Relaxed surfaces of VFe3Al2 (P-3m1)

Miller indices refer to the conventional cell with roughly a = 4.0 Å, c = 4.9 Å. A slab's termination, or an adsorbate's site, needn't be the most stable one. Unless it was free, the lattice is the bulk crystal's, which may come from another functional.

A (11-20) slab (20 Al, 30 Fe and 10 V atoms), relaxed in RPBE:
60
Lattice="7.0389 0 0 -0.0071 10.0105 0 0 0 22.6848" pbc="T T F"
Al 1.253 1.532 7.037
Al 5.782 3.473 7.037
Al 1.249 6.537 7.037
Al 5.779 8.478 7.037
Fe 5.884 0.971 7.308
Fe 3.518 2.503 7.333
Fe 1.152 4.035 7.308
Fe 5.88 5.976 7.308
Fe 3.514 7.508 7.333
Fe 1.148 9.04 7.308
V 3.519 0 7.421
V 3.516 5.005 7.421
Fe -0.002 2.503 9.162
Fe -0.005 7.508 9.162
V 0 0 9.279
Fe 2.339 0.807 9.279
Fe 4.697 4.198 9.279
V -0.004 5.005 9.279
Fe 2.335 5.813 9.279
Fe 4.693 9.203 9.279
Al 4.68 1.681 9.366
Al 2.355 3.324 9.366
Al 4.676 6.686 9.366
Al 2.352 8.33 9.366
V 3.519 0 11.342
Fe 5.879 0.788 11.342
Al 1.157 1.689 11.342
Fe 3.518 2.503 11.342
Al 5.878 3.317 11.342
Fe 1.156 4.217 11.342
V 3.516 5.005 11.342
Fe 5.876 5.793 11.342
Al 1.154 6.694 11.342
Fe 3.514 7.508 11.342
Al 5.875 8.322 11.342
Fe 1.152 9.222 11.342
Al 4.68 1.681 13.318
Al 2.355 3.324 13.318
Al 4.676 6.686 13.318
Al 2.352 8.33 13.318
V 0 0 13.406
Fe 2.339 0.807 13.406
Fe 4.697 4.198 13.406
V -0.004 5.005 13.406
Fe 2.335 5.813 13.406
Fe 4.693 9.203 13.406
Fe -0.002 2.503 13.523
Fe -0.005 7.508 13.523
V 3.519 0 15.264
V 3.516 5.005 15.264
Fe 5.884 0.971 15.377
Fe 3.518 2.503 15.352
Fe 1.152 4.035 15.377
Fe 5.88 5.976 15.377
Fe 3.514 7.508 15.352
Fe 1.148 9.04 15.377
Al 1.253 1.532 15.648
Al 5.782 3.473 15.648
Al 1.249 6.537 15.648
Al 5.779 8.478 15.648

A (11-20) slab with O added as an adsorbate (20 Al, 30 Fe, 1 O and 10 V atoms, net moment 1.7 μB), relaxed in RPBE with the first 36 atoms held:
61
Lattice="7.0389 0 0 -0.0071 10.0105 0 0 0 22.6848" pbc="T T F"
Al 1.253 1.532 5.787
Al 5.782 3.473 5.787
Al 1.249 6.537 5.787
Al 5.779 8.478 5.787
Fe 5.884 0.971 6.058
Fe 3.518 2.503 6.083
Fe 1.152 4.035 6.058
Fe 5.88 5.976 6.058
Fe 3.514 7.508 6.083
Fe 1.148 9.04 6.058
V 3.519 0 6.171
V 3.516 5.005 6.171
Fe -0.002 2.503 7.912
Fe -0.005 7.508 7.912
V 0 0 8.029
Fe 2.339 0.807 8.029
Fe 4.697 4.198 8.029
V -0.004 5.005 8.029
Fe 2.335 5.813 8.029
Fe 4.693 9.203 8.029
Al 4.68 1.681 8.116
Al 2.355 3.324 8.116
Al 4.676 6.686 8.116
Al 2.352 8.33 8.116
V 3.519 0 10.092
Fe 5.879 0.788 10.092
Al 1.157 1.689 10.092
Fe 3.518 2.503 10.092
Al 5.878 3.317 10.092
Fe 1.156 4.217 10.092
V 3.516 5.005 10.092
Fe 5.876 5.793 10.092
Al 1.154 6.694 10.092
Fe 3.514 7.508 10.092
Al 5.875 8.322 10.092
Fe 1.152 9.222 10.092
Fe 2.359 0.806 12.149
Al 4.688 1.687 12.063
Al 2.344 3.327 12.093
Fe 2.354 5.805 12.14
Al 4.695 6.687 12.081
Fe 7.028 7.506 12.148
Al 2.347 8.309 12.109
Fe 4.689 9.207 12.148
V 0.031 10 12.123
Fe 7.029 2.483 12.222
Fe 4.697 4.206 12.152
V 7.031 5.029 12.162
V 3.54 0.037 14.028
Fe 5.939 1.004 14.106
Fe 3.567 2.543 14.121
V 3.463 4.95 14.107
Fe 1.295 9.228 14.143
Fe 1.197 4.193 14.151
Al 1.185 6.721 14.225
Fe 3.621 7.547 14.238
Al 5.966 8.533 14.204
Al 5.864 3.475 14.304
Fe 5.818 5.99 14.26
Al 1.278 1.669 14.367
O 4.225 6.123 15.329
